Relaxed structures: amorphous SiO2/HfO2 with an oxide layer of 50% Pr and 50% Ta

Each slab has the added oxide between SiO2 below and HfO2 above. Learned potentials melted, quenched and relaxed it. DFT then relaxed only its middle, for up to 12 steps.

A slab (Hf24O112Pr4Si24Ta4), relaxed in r2SCAN:
168
Lattice="10.5 0 0 0 10.5 0 0 0 30" pbc="T T F"
O 7.79 6.24 5.45
O 10.41 6.859 5.44
O 4.939 6.402 5.502
O 6.233 4.165 5.675
O 9.533 4.225 5.78
O 2.525 7.428 5.825
O 0.733 9.463 5.811
O 2.498 0.951 5.99
Si 6.339 5.727 6.005
Si 9.263 5.832 6.033
O 10.414 1.648 6.097
O 7.831 2.153 6.072
O 5.089 1.95 6.234
Si 0.988 7.881 6.16
Si 1.001 0.464 6.438
Si 6.422 2.822 6.543
Si 9.294 2.764 6.506
Si 3.802 6.824 6.617
Si 3.625 1.691 6.902
O 2.949 3.075 7.388
O 6.349 5.993 7.612
O 4.55 7.909 7.582
O 3.467 5.588 7.65
O 9.305 6.053 7.657
O 0.857 7.606 7.763
O 0.977 0.293 8.044
O 1.061 4.887 8
O 3.947 0.714 8.135
O 9.174 3.035 8.13
O 6.599 3.22 8.13
O 7.126 8.416 8.087
Si 2.572 4.368 8.263
Si 5.906 7.375 8.317
Si 0.24 6.236 8.393
O 9.079 9.995 8.775
O 6.504 0.295 8.88
Si 7.905 3.385 9.107
Si 7.565 9.588 9.106
Si 0.053 10.421 9.313
Si 4.997 0.664 9.411
O 2.733 4.074 9.841
O 7.965 4.842 9.827
O 5.603 7.17 9.875
O 0.011 6.319 9.97
O 0.673 9.167 10.124
O 10.444 1.162 10.341
O 7.871 2.282 10.296
O 4.388 9.968 10.303
O 5.288 1.945 10.43
O 7.401 8.974 10.636
Si 6.356 7.809 11.149
Si 6.629 2.308 11.336
Si 7.757 5.148 11.403
Si 2.433 3.872 11.453
Si 0.148 6.064 11.549
O 1.741 2.399 11.715
O 2.653 8.572 11.744
Si 1.077 8.914 11.674
O 7.14 6.571 11.823
Si 4.042 9.401 11.779
Si 0.458 1.42 11.877
O 6.782 3.924 11.913
O 1.316 5.026 11.884
O 9.266 5.272 12.103
O 0.303 7.556 12.2
O 5.279 8.409 12.175
O 3.73 4.051 12.329
O 0.68 10.329 12.427
O 6.704 1.504 12.708
O 3.884 0.106 12.806
O 9.877 2.02 12.905
Pr 5.152 3.296 13.897
Pr 8.556 0.44 14.027
Si 3.761 0.126 14.446
Pr 9.282 4.296 14.594
O 3.708 1.693 14.803
O 2.381 9.868 14.903
O 6.991 4.556 15.023
O 5.003 9.734 14.983
O 9.456 9.335 15.267
O 8.603 2.106 15.595
O 9.628 6.355 15.696
O 0.552 4.025 15.915
O 4.445 4.05 15.903
Ta 9.214 8.066 16.647
O 7.372 8.156 16.557
O 6.776 0.256 16.736
Pr 2.471 2.914 16.691
Hf 5.952 4.891 16.724
O 0.833 7.998 16.735
Hf 5.517 8.946 16.739
Ta 1.942 9.512 16.727
O 2.579 5.586 16.775
O 5.341 6.824 16.945
O 0.86 0.609 17.058
O 3.474 8.347 17.128
O 3.473 0.409 17.216
Ta 7.734 1.712 17.227
Hf 0.651 5.683 17.218
O 6.577 3.084 17.485
Hf 3.63 6.511 18.168
O 9.416 6.626 18.153
O 9.391 9.316 18.336
O 1.246 4.055 18.437
O 4.995 4.956 18.649
O 8.893 1.416 18.698
O 5.264 9.575 18.7
O 8.73 4.185 18.83
O 1.661 6.666 18.94
O 1.872 9.569 18.899
Hf 0.301 0.6 19.05
Ta 3.737 0.483 19.098
O 4.624 2.059 19.204
O 2.132 1.649 19.307
Hf 8.834 5.874 19.904
O 7.311 7.439 19.982
O 3.791 7.47 20.069
Hf 5.405 3.663 20.224
Hf 8.758 8.918 20.239
Hf 1.548 3.481 20.276
Hf 1.596 8.097 20.291
O 6.849 2.254 20.397
Hf 8.646 2.925 20.353
Hf 5.525 8.511 20.389
O 0.024 2.077 20.477
O 10.157 7.402 20.555
O 0.047 9.911 20.736
O 3.444 4.267 20.763
O 10.394 4.698 20.816
O 7.16 4.798 20.8
O 7.058 9.868 20.828
O 3.77 10.034 20.79
O 1.779 3.471 22.429
O 5.277 3.47 22.429
O 8.778 3.47 22.43
O 1.776 8.72 22.431
O 5.278 8.72 22.433
O 8.778 8.72 22.433
O 1.779 0.746 22.625
O 5.281 0.745 22.625
O 8.778 0.744 22.63
O 1.781 5.996 22.622
O 5.278 5.995 22.626
O 8.779 5.993 22.629
Hf 0.03 4.882 22.913
Hf 3.529 4.881 22.914
Hf 7.027 4.882 22.914
Hf 0.029 10.131 22.917
Hf 3.529 10.132 22.914
Hf 7.028 10.131 22.919
Hf 1.78 2.218 24.012
Hf 5.279 2.216 24.013
Hf 8.779 2.216 24.014
Hf 1.78 7.465 24.013
Hf 5.278 7.466 24.015
Hf 8.78 7.466 24.015
O 0.029 1.069 24.44
O 3.53 1.069 24.439
O 7.028 1.069 24.444
O 0.029 3.508 24.384
O 3.528 3.509 24.386
O 7.025 3.508 24.385
O 0.032 6.316 24.438
O 3.53 6.318 24.441
O 7.027 6.319 24.439
O 0.029 8.756 24.387
O 3.525 8.759 24.384
O 7.028 8.758 24.39

A slab (Hf24O112Pr4Si24Ta4), relaxed in r2SCAN:
168
Lattice="10.5 0 0 0 10.5 0 0 0 30" pbc="T T F"
O 7.074 5.351 5.409
O 8.519 3.264 5.48
O 4.987 6.878 5.569
O 9.658 9.838 5.601
O 0.181 1.954 5.749
O 5.812 2.971 5.847
O 0.359 4.674 5.761
O 2.232 6.563 5.839
O 10.15 7.222 5.772
O 7.643 7.976 5.85
O 3.707 4.437 5.884
Si 7.146 3.866 6.078
Si 6.57 6.749 6.06
Si 9.993 3.36 6.172
Si 3.713 6.039 6.232
Si 0.732 6.16 6.341
Si 9.18 8.419 6.277
Si 0.029 0.477 6.4
O 3.584 1.677 6.492
Si 4.358 3.107 6.581
O 1.559 10.446 6.609
Si 2.772 0.63 7.451
O 6.54 6.491 7.648
O 7.267 3.893 7.702
O 9.779 0.637 7.845
O 9.819 3.483 7.783
O 3.912 6.239 7.836
O 9.44 8.628 7.896
O 0.684 6.24 7.971
O 3.672 9.899 8.052
O 4.418 3.445 8.151
O 2.139 1.494 8.679
Si 8.556 4.02 8.657
Si 5.299 6.483 8.66
Si 9.726 9.904 8.921
O 8.817 5.601 8.98
Si 10.197 6.407 9.264
O 5.171 7.977 9.262
Si 3.807 8.867 9.395
Si 4.298 4.092 9.65
O 5.463 5.263 9.727
O 8.395 10.215 9.743
O 2.65 7.717 9.773
O 0.572 10.204 9.843
Si 1.279 1.2 10.029
O 8.264 3.196 10.002
O 2.962 4.953 9.967
O 9.727 7.791 10.08
O 0.137 2.306 10.293
O 0.685 5.871 10.427
Si 2.268 6.292 10.552
O 4.027 9.831 10.656
O 4.362 2.946 10.798
Si 9.307 2.661 11.125
O 6.461 0.13 11.349
O 2.244 1.377 11.303
Si 8.028 10.468 11.28
Si 9.57 7.848 11.701
O 8.748 1.312 11.844
Si 5.028 10.102 11.922
Si 3.529 2.121 11.955
O 8.554 9.092 12.042
O 2.493 6.445 12.148
O 9.524 3.843 12.184
O 8.759 6.522 12.275
O 0.436 8.015 12.498
O 4.429 0.952 12.625
O 5.292 8.847 12.837
Si 9.34 5.158 13.119
O 3.113 3.086 13.199
Si 1.367 6.879 13.267
O 0.326 5.621 13.573
Pr 7.053 7.826 13.801
O 8.201 4.863 14.207
O 1.981 7.425 14.6
O 7.928 9.755 14.79
Ta 3.174 3.071 15.14
O 5.795 7.225 15.543
O 8.889 7.433 15.499
O 4.891 3.028 15.83
Pr 7.425 3.367 15.794
O 2.127 1.775 15.937
O 2.53 4.531 15.993
O 9.441 2.575 16.185
Ta 8.777 9.401 16.363
O 10.412 10.336 16.415
Pr 1.821 6.812 16.752
Hf 0.373 1.712 17.1
O 10.396 5.274 17.138
O 7.314 5.369 17.075
Ta 9.016 6.506 17.16
O 4.017 6.302 17.29
Ta 5.787 6.88 17.331
O 7.721 0.009 17.447
O 7.544 7.973 17.646
O 10.189 8.027 17.62
Pr 3.727 4.143 18.399
O 1.446 2.966 18.533
O 5.237 8.332 18.613
O 9.958 0.949 18.79
O 5.867 3.089 18.821
O 2.133 8.314 18.81
O 2.07 0.357 18.962
O 8.961 3.359 19.003
O 1.874 5.608 18.979
O 5.736 5.712 19.028
O 5.314 0.344 19.07
Hf 7.004 9.595 19.119
O 8.925 6.011 19.157
Hf 0.357 9.536 19.234
Hf 0.19 4.459 19.33
Hf 3.674 9.638 19.428
Hf 7.288 4.368 19.517
O 8.934 9.111 19.621
O 3.67 2.784 20.328
Hf 1.93 1.757 20.489
Hf 5.527 1.824 20.465
Hf 9.097 1.773 20.494
Hf 2.046 6.906 20.534
Hf 5.368 6.924 20.635
O 7.313 0.45 20.735
Hf 8.917 7.344 20.691
O 0.373 8.123 20.712
O 6.979 8.158 20.656
O 0.272 2.965 20.807
O 3.75 8.183 20.81
O 7.286 2.936 20.918
O 0.287 0.336 21.022
O 3.663 0.361 21.043
O 0.268 5.632 21.013
O 3.74 5.641 20.991
O 7.233 5.673 21.085
O 1.994 1.532 22.666
O 5.499 1.528 22.666
O 8.997 1.531 22.669
O 1.994 6.782 22.668
O 5.499 6.779 22.663
O 9 6.78 22.663
O 1.998 4.253 22.862
O 5.497 4.251 22.856
O 8.998 4.252 22.865
O 1.996 9.504 22.865
O 5.498 9.5 22.859
O 8.996 9.503 22.86
Hf 3.748 0.116 23.148
Hf 7.247 0.118 23.15
Hf 3.748 5.367 23.147
Hf 7.248 5.366 23.146
Hf 0.245 0.118 23.151
Hf 0.248 5.368 23.151
Hf 5.497 2.781 24.249
Hf 5.498 8.029 24.249
Hf 8.996 8.029 24.249
Hf 1.997 2.78 24.252
Hf 8.997 2.78 24.255
Hf 1.996 8.031 24.253
O 0.247 1.486 24.626
O 3.747 1.484 24.62
O 7.248 1.485 24.625
O 0.245 6.735 24.626
O 3.749 6.733 24.621
O 7.248 6.735 24.619
O 0.248 3.928 24.679
O 3.748 3.926 24.674
O 7.244 3.928 24.676
O 0.244 9.178 24.677
O 3.748 9.175 24.675
O 7.246 9.177 24.676

A slab (Hf24O112Pr4Si24Ta4), relaxed in r2SCAN:
168
Lattice="10.5 0 0 0 10.5 0 0 0 29" pbc="T T F"
O 1.726 0.815 5.015
O 8.563 4.352 5.068
O 8.873 7.211 5.148
O 9.904 9.843 5.136
O 4.494 1.259 5.213
O 7.326 1.817 5.338
O 9.898 2.016 5.373
O 2.766 3.223 5.396
O 5.592 3.574 5.62
Si 0.227 0.651 5.677
Si 2.967 1.622 5.707
Si 8.208 5.837 5.724
O 6.58 5.995 5.677
Si 8.563 2.838 5.754
Si 5.797 2.002 5.881
O 1.761 5.754 5.9
Si 9.53 8.482 5.963
Si 2.728 4.519 6.349
Si 5.654 4.928 6.485
O 0.451 7.987 6.517
O 4.114 5.325 6.611
Si 1.43 6.865 7.051
O 8.553 8.902 7.177
O 0.432 0.506 7.292
O 2.876 1.287 7.301
O 8.64 5.703 7.295
O 8.455 3.114 7.368
O 5.712 1.647 7.452
O 2.737 7.598 7.682
O 2.188 3.916 7.765
O 6.353 4.644 7.931
Si 7.969 4.474 8.142
Si 1.719 0.686 8.276
O 0.811 6.047 8.303
O 6.681 10.021 8.595
Si 8.082 9.222 8.674
Si 6.09 1.002 8.882
O 2.149 9.796 8.95
Si 1.915 4.99 8.974
Si 2.512 8.246 9.231
O 7.835 7.771 9.345
O 1.696 1.728 9.513
O 7.353 1.751 9.609
O 3.354 5.447 9.595
O 9.056 10.197 9.559
O 8.144 5.005 9.668
O 9.791 2.348 9.799
O 4.876 1.095 9.94
O 4.016 7.988 9.863
Si 8.741 1.178 10.187
O 1.09 4.27 10.203
Si 7.51 6.471 10.214
O 1.453 7.545 10.225
Si 0.76 2.654 10.404
O 5.902 6.19 10.445
Si 4.272 6.508 10.472
Si 4.952 1.715 11.477
O 5.641 3.158 11.45
O 8.247 6.549 11.629
O 8.851 1.103 11.818
Pr 0.141 6.233 11.762
O 0.812 2.427 11.997
O 3.819 6.396 12.023
O 5.944 0.64 12.307
O 3.577 1.766 12.29
O 9.245 4.078 12.251
Pr 6.924 4.539 12.538
O 4.379 9.006 12.721
Ta 9.483 2.436 13.029
O 1.45 7.56 13.067
Si 5.486 9.996 13.323
Ta 3.212 7.635 13.465
O 6.763 9.117 13.83
O 7.835 2.648 13.946
Pr 2.45 2.918 13.851
O 0.817 4.847 13.902
O 6.357 6.39 13.875
O 8.795 7.51 14.187
Si 7.183 7.679 14.443
O 0.199 2.05 14.496
O 5.032 3.999 14.648
O 4.929 0.28 14.72
O 0.029 9.597 14.657
O 3.8 6.421 14.777
O 2.992 8.963 14.919
Si 9.895 8.209 15.195
O 2.503 1.021 15.621
Ta 5.387 5.626 15.607
O 0.493 7.1 15.589
Si 3.591 10.263 15.587
Pr 6.39 2.331 15.691
Ta 0.72 5.221 15.755
Hf 0.279 0.575 15.882
O 2.323 4.152 15.957
O 6.663 7.463 15.989
O 6.948 4.549 16.207
O 9.678 4.49 16.47
O 9.054 8.638 16.482
O 8.987 1.062 16.586
O 4.011 10.118 17.147
O 4.439 5.607 17.268
O 1.147 10.339 17.621
O 4.294 2.609 17.675
O 1.457 5.742 17.706
O 1.639 2.639 17.942
Hf 7.801 7.968 17.879
O 6.674 9.758 17.892
O 7.141 2.558 17.965
Hf 2.95 4.325 17.963
Hf 8.103 4.662 17.979
Hf 2.931 1.033 18.117
O 6.785 6.199 18.108
Hf 8.139 0.655 18.372
O 9.211 6.515 18.392
O 9.046 9.321 18.931
O 9.665 4.185 19.249
Hf 5.599 2.683 19.407
Hf 0.389 6.067 19.355
O 4.313 7.891 19.361
Hf 0.39 9.755 19.423
O 4.366 0.847 19.542
O 9.711 1.153 19.48
Hf 0.426 2.715 19.525
Hf 5.363 6.198 19.469
Hf 5.387 9.544 19.47
O 4.337 4.404 19.558
O 1.17 7.917 19.799
O 1.739 0.879 19.915
O 1.696 4.432 19.902
O 6.903 4.353 19.853
O 6.833 7.983 19.91
O 6.861 0.947 19.963
O 0.457 2.671 21.554
O 5.706 2.671 21.56
O 0.455 6.172 21.555
O 5.704 6.173 21.56
O 0.454 9.67 21.555
O 5.703 9.672 21.561
O 2.985 2.672 21.754
O 8.234 2.672 21.757
O 2.983 6.171 21.754
O 8.232 6.175 21.758
O 2.982 9.672 21.755
O 8.231 9.672 21.758
Hf 1.871 0.922 22.038
Hf 7.12 0.923 22.046
Hf 1.872 4.42 22.039
Hf 7.122 4.422 22.044
Hf 1.87 7.921 22.039
Hf 7.118 7.923 22.047
Hf 4.457 2.67 23.144
Hf 9.709 2.671 23.142
Hf 4.455 6.17 23.144
Hf 9.708 6.172 23.142
Hf 4.454 9.671 23.145
Hf 9.707 9.671 23.142
O 0.502 0.922 23.51
O 5.751 0.921 23.517
O 0.503 4.419 23.509
O 5.752 4.421 23.514
O 0.502 7.922 23.512
O 5.75 7.921 23.519
O 3.31 0.922 23.567
O 8.562 0.923 23.57
O 3.311 4.421 23.568
O 8.563 4.424 23.57
O 3.31 7.921 23.566
O 8.563 7.924 23.571

A slab (Hf24O112Pr4Si24Ta4), relaxed in r2SCAN:
168
Lattice="10.5 0 0 0 10.5 0 0 0 30" pbc="T T F"
O 9.453 1.031 5.503
O 2.692 1.472 5.515
O 0.976 9.902 5.495
O 3.265 4.152 5.738
O 9.105 8.671 5.702
O 3.424 9.337 5.688
O 4.354 6.725 5.761
O 8.498 3.562 5.884
Si 9.963 10.041 6.014
O 0.69 3.065 6.133
Si 2.359 10.477 6.11
O 5.934 4.643 6.173
O 8.193 6.123 6.228
Si 9.647 2.476 6.298
Si 2.338 2.895 6.265
Si 4.397 5.188 6.376
Si 4.208 8.184 6.508
Si 7.524 4.675 6.613
Si 8.807 7.499 6.835
O 5.645 8.907 6.786
O 9.979 10.101 7.636
O 2.252 0.192 7.742
O 10.143 7.243 7.698
O 2.799 2.696 7.822
O 9.347 2.107 7.861
O 3.961 5.355 7.944
O 3.351 7.867 7.861
O 7.769 8.031 7.941
O 7.481 0.161 7.988
Si 6.704 9.219 7.971
O 7.533 4.379 8.199
Si 9.003 0.622 8.418
Si 2.952 1.328 8.686
Si 3.072 6.487 8.696
O 1.5 6.109 8.83
O 4.458 0.77 8.95
Si 0.062 6.723 9.157
O 5.846 9.125 9.345
Si 6.965 4.308 9.711
O 5.473 3.714 9.831
O 9.683 5.509 9.796
O 9.203 0.663 9.997
O 2.066 1.355 10.026
O 3.673 6.686 10.168
O 10.488 7.973 10.222
Si 5.261 10.411 10.158
O 0.312 3.225 10.501
O 8.136 3.425 10.456
O 2.907 3.679 10.647
Si 9.57 4.18 10.73
O 6.903 5.612 10.666
O 6.711 0.478 10.835
Si 1.716 2.604 11.004
Si 4.443 3.752 11.118
O 8.023 7.763 11.069
Si 8.263 0.486 11.286
O 4.26 10.172 11.36
Si 9.504 8.2 11.487
Si 4.084 6.653 11.724
Si 6.941 6.799 11.763
O 5.495 7.469 11.949
O 4.932 2.518 12.036
O 4.569 5.094 12.034
O 9.136 9.72 12.007
O 9.466 4.618 12.291
O 1.751 2.115 12.51
O 8.423 1.466 12.557
O 2.952 7.189 12.678
O 10.127 7.421 12.771
Pr 3.539 0.847 13.106
O 7.516 6.443 13.268
Pr 6.775 2.762 13.445
Ta 9.578 5.786 13.785
O 5.943 0.542 14.085
O 0.714 5.556 14.401
Pr 1.756 7.842 14.421
Pr 9.097 10.484 14.394
O 0.618 9.785 14.578
O 4.554 2.832 14.655
O 7.2 8.75 14.721
O 3.762 9.384 14.664
O 8.324 4.661 14.943
O 5.774 5.51 15.026
Ta 5.501 9.636 15.239
O 9.183 7.168 15.323
O 8.41 2.116 15.391
Ta 7.078 6.883 15.398
Ta 4.692 4.164 15.839
O 3.064 5.248 15.807
Si 8.256 3.528 16.169
O 5.617 7.781 16.399
O 6.664 3.617 16.7
O 5.544 0.141 16.782
O 1.157 6.853 16.772
Si 2.361 5.831 17.14
O 9.416 3.974 17.247
O 7.706 6.526 17.157
Hf 9.698 7.142 17.348
O 4.221 3.462 17.506
O 3.57 6.396 18.093
O 9.661 8.961 18.094
O 1.712 4.774 18.218
O 9.777 1.519 18.501
O 1.729 1.699 18.516
O 7.139 1.659 18.541
O 1.838 8.953 18.465
Hf 0.303 3.273 18.62
O 7.081 8.693 18.552
Hf 5.639 7.153 18.662
Hf 5.961 10.43 18.692
Hf 5.749 3.186 18.762
O 6.336 5.177 18.911
Hf 0.592 10.414 18.881
O 4.615 8.971 19.067
O 9.313 6.627 19.322
O 4.691 1.326 19.353
O 9.42 3.609 20.01
Hf 2.998 5.312 20
Hf 2.922 8.483 20.016
Hf 8.457 8.636 19.982
Hf 8.441 1.638 20.055
Hf 2.974 1.939 20.083
O 4.179 3.667 20.104
Hf 8.023 5.194 20.068
O 4.366 6.802 20.301
O 9.677 10.292 20.347
O 7.002 3.318 20.53
O 1.621 3.5 20.475
O 1.733 6.883 20.522
O 7.077 7.036 20.515
O 7.121 10.407 20.491
O 1.985 10.473 20.509
O 2.924 1.694 22.165
O 8.175 1.693 22.166
O 2.924 5.187 22.163
O 8.173 5.189 22.168
O 2.922 8.692 22.16
O 8.171 8.691 22.166
O 0.396 1.696 22.361
O 5.646 1.688 22.355
O 0.394 5.191 22.359
O 5.645 5.185 22.359
O 0.394 8.692 22.361
O 5.644 8.687 22.357
Hf 1.513 3.444 22.649
Hf 6.763 3.438 22.648
Hf 1.508 6.941 22.644
Hf 6.759 6.937 22.648
Hf 1.51 10.443 22.647
Hf 6.761 10.439 22.647
Hf 4.178 1.687 23.748
Hf 4.175 5.185 23.749
Hf 4.173 8.686 23.746
Hf 9.427 1.692 23.752
Hf 9.426 5.19 23.752
Hf 9.423 8.69 23.751
O 2.883 3.442 24.124
O 8.132 3.441 24.124
O 2.878 6.942 24.116
O 8.128 6.944 24.123
O 2.88 10.438 24.12
O 8.129 10.441 24.123
O 0.075 3.444 24.177
O 5.325 3.434 24.173
O 0.071 6.94 24.173
O 5.319 6.935 24.172
O 0.071 10.443 24.172
O 5.322 10.437 24.17

A slab (Hf24O112Pr4Si24Ta4), relaxed in r2SCAN:
168
Lattice="10.5 0 0 0 10.5 0 0 0 30" pbc="T T F"
O 9.097 1.572 5.387
O 8.231 4.339 5.476
O 7.171 6.848 5.477
O 8.261 9.441 5.533
O 0.413 10.182 5.777
Si 9.341 0.075 6.038
O 5.529 4.785 6.148
O 3.192 10.084 6.128
Si 8.939 3.014 6.179
Si 7.1 5.345 6.158
Si 7.196 8.347 6.165
O 5.653 8.899 6.183
O 5.599 0.946 6.362
O 2.897 3.779 6.601
O 10.487 3.394 6.69
Si 4.717 10.113 6.748
Si 1.708 10.411 6.76
O 1.726 1.472 7.199
O 7.702 2.66 7.203
Si 4.393 4.19 7.206
Si 1.526 3.075 7.264
Si 6.295 1.896 7.5
O 9.164 0.213 7.656
O 7.541 5.536 7.717
O 7.702 8.119 7.695
O 5.116 2.912 7.902
O 1.435 9.415 8.017
O 4.138 5.215 8.439
O 4.487 10.1 8.357
O 6.744 0.899 8.691
Si 7.386 6.855 8.661
O 1.603 3.578 8.797
Si 8.28 0.438 8.977
O 5.848 6.997 9.16
O 9.047 1.708 9.599
Si 1.411 9.114 9.598
Si 4.922 5.798 9.746
O 0.763 7.681 9.928
Si 4.28 9.966 9.929
O 8.303 6.795 9.973
O 8.109 9.812 10.112
O 2.923 9.129 10.177
Si 1.557 3.802 10.396
O 5.866 4.636 10.435
O 0.515 10.219 10.394
O 4.046 0.956 10.517
O 5.558 9.282 10.613
O 1.341 5.333 10.772
O 3.942 6.484 10.798
Si 9.352 2.387 11.003
O 0.283 3.054 10.967
O 2.85 3.143 11.17
O 8.212 3.475 11.248
Si 0.811 6.765 11.274
Si 6.973 9.633 11.271
Si 8.285 6.933 11.602
Si 3.255 1.671 11.724
Si 6.883 4.293 11.66
Si 0.437 0.205 11.943
O 9.849 6.773 11.993
O 6.742 0.522 12.124
O 9.623 1.192 12.105
O 7.617 8.363 12.093
O 1.996 0.741 12.19
O 7.394 5.727 12.241
Si 3.577 6.948 12.333
O 1.917 7.32 12.322
O 6.18 3.253 12.703
O 4.147 8.351 12.851
O 4.323 1.619 13.001
Si 6.019 1.649 13.11
O 0.224 9.661 13.126
O 3.817 5.714 13.287
O 1.625 2.775 13.879
Pr 2.537 9.391 14.019
O 6.616 1.383 14.548
Pr 3.455 3.904 14.505
Pr 9.029 0.021 14.706
O 9.294 2.236 14.92
O 1.11 4.983 15.435
Hf 0.682 2.66 15.548
O 1.492 8.041 15.638
O 0.808 0.462 15.7
O 5.649 6.676 15.773
O 4.101 9.273 15.825
O 7.24 9.013 15.947
O 8.288 5.259 16.194
Pr 7.496 2.789 16.338
O 5.135 3.585 16.274
O 2.556 2.716 16.406
Ta 1.546 6.379 16.544
Ta 5.523 8.385 16.53
O 3.261 5.679 16.822
O 8.287 0.712 17.042
O 9.781 8.964 17.053
Hf 5.222 5.326 17.234
Hf 1.178 9.744 17.267
O 10.134 3.226 17.456
Ta 8.111 9.533 17.746
O 0.102 6.066 17.762
Hf 3.804 2.458 17.91
Ta 8.711 5.768 17.864
O 2.704 0.55 18.011
O 5.59 1.496 18.063
O 5.064 7.226 18.124
O 1.92 7.991 18.223
O 7.114 4.482 18.254
O 6.128 9.412 18.252
O 7.769 7.333 18.429
O 0.387 0.271 18.897
O 4.602 4.203 18.898
O 2.165 3.64 19.014
Hf 0.157 3.505 19.261
O 8.385 9.971 19.58
O 9.217 4.893 19.65
Hf 5.494 0.495 19.78
Hf 5.975 7.498 19.884
Hf 2.299 0.454 20.003
O 3.86 1.74 20.032
O 8.992 2.377 19.967
O 3.727 9.45 20.04
Hf 2.472 7.761 20.125
Hf 7.457 3.885 20.192
O 4.098 6.51 20.297
Hf 3.268 4.615 20.36
Hf 9.671 0.603 20.471
O 1.619 5.803 20.596
O 0.949 2.001 20.703
O 6.447 2.18 20.68
O 6.604 5.707 20.683
O 1.164 9.289 20.761
O 6.237 9.252 20.767
O 2.583 0.506 22.329
O 7.835 0.513 22.335
O 2.586 4.009 22.33
O 7.836 4.003 22.335
O 2.585 7.507 22.334
O 7.835 7.508 22.334
O 0.056 0.507 22.524
O 5.307 0.509 22.524
O 0.058 4.009 22.526
O 5.308 4.007 22.528
O 0.056 7.508 22.528
O 5.309 7.507 22.529
Hf 1.172 2.258 22.81
Hf 6.425 2.258 22.821
Hf 1.173 5.759 22.816
Hf 6.422 5.757 22.818
Hf 1.173 9.258 22.814
Hf 6.422 9.259 22.816
Hf 3.836 0.506 23.914
Hf 9.088 0.507 23.919
Hf 3.836 4.005 23.916
Hf 9.088 4.006 23.919
Hf 3.837 7.506 23.918
Hf 9.087 7.507 23.918
O 2.542 2.258 24.284
O 4.983 2.255 24.343
O 7.793 2.261 24.298
O 10.236 2.256 24.339
O 2.542 5.758 24.291
O 4.984 5.756 24.342
O 7.793 5.759 24.291
O 10.234 5.757 24.342
O 2.542 9.262 24.289
O 4.983 9.257 24.34
O 7.792 9.261 24.289
O 10.234 9.258 24.342
